Relaxed structures: Fm-3m NaI(100) on Fm-3m SrSe(100)

1 cell of NaI(100) on 1 of SrSe(100), with [01-1] along [011]; the film is strained by −2.0% and −2.0% in the plane and +1.1% along its normal. The learned potential PET-MAD placed the film on the substrate, for up to three pairs of terminations. DFT then relaxed up to 6 Å on each side of the interface, with the rest of the substrate held and the rest of the film rigid, and the same atoms of each slab alone.

The interface (6 I, 6 Na, 6 Se and 6 Sr atoms), relaxed in r2SCAN+rVV10:
24
Lattice="4.4203 0 0 0 4.4203 0 0 0 48" pbc="T T F"
Se 0.001 0.004 6.534
Sr 2.212 2.214 6.615
Sr 0.005 0.005 9.653
Se 2.211 2.214 9.678
Se 0 0 12.789
Sr 2.21 2.21 12.789
Sr 0 0 15.915
Se 2.21 2.21 15.915
Se 0 0.001 19.023
Sr 2.21 2.211 19.044
Sr 0 0.002 22.11
Se 2.21 2.212 22.172
Na 2.21 2.212 25.168
I 4.42 0.002 25.437
Na 4.419 0.004 28.646
I 2.209 2.214 28.552
I 4.418 0.002 31.817
Na 2.208 2.212 31.817
Na 4.418 0.002 35.043
I 2.208 2.212 35.043
I 0.001 0.002 38.222
Na 2.217 2.214 38.295
Na 0.006 0.003 41.338
I 2.215 2.212 41.535

The strained slab of Fm-3m NaI(100) alone (6 I and 6 Na atoms), relaxed in r2SCAN+rVV10:
12
Lattice="4.4203 0 0 0 4.4203 0 0 0 30.24" pbc="T T F"
I 0.024 0.023 7.022
Na 2.236 2.233 7.211
Na 0.015 0.016 10.246
I 2.226 2.23 10.325
I 4.419 0.008 13.501
Na 2.209 2.219 13.501
Na 4.419 0.008 16.726
I 2.209 2.219 16.726
I 0.001 0.008 19.906
Na 2.217 2.22 19.978
Na 0.006 0.009 23.022
I 2.215 2.218 23.218
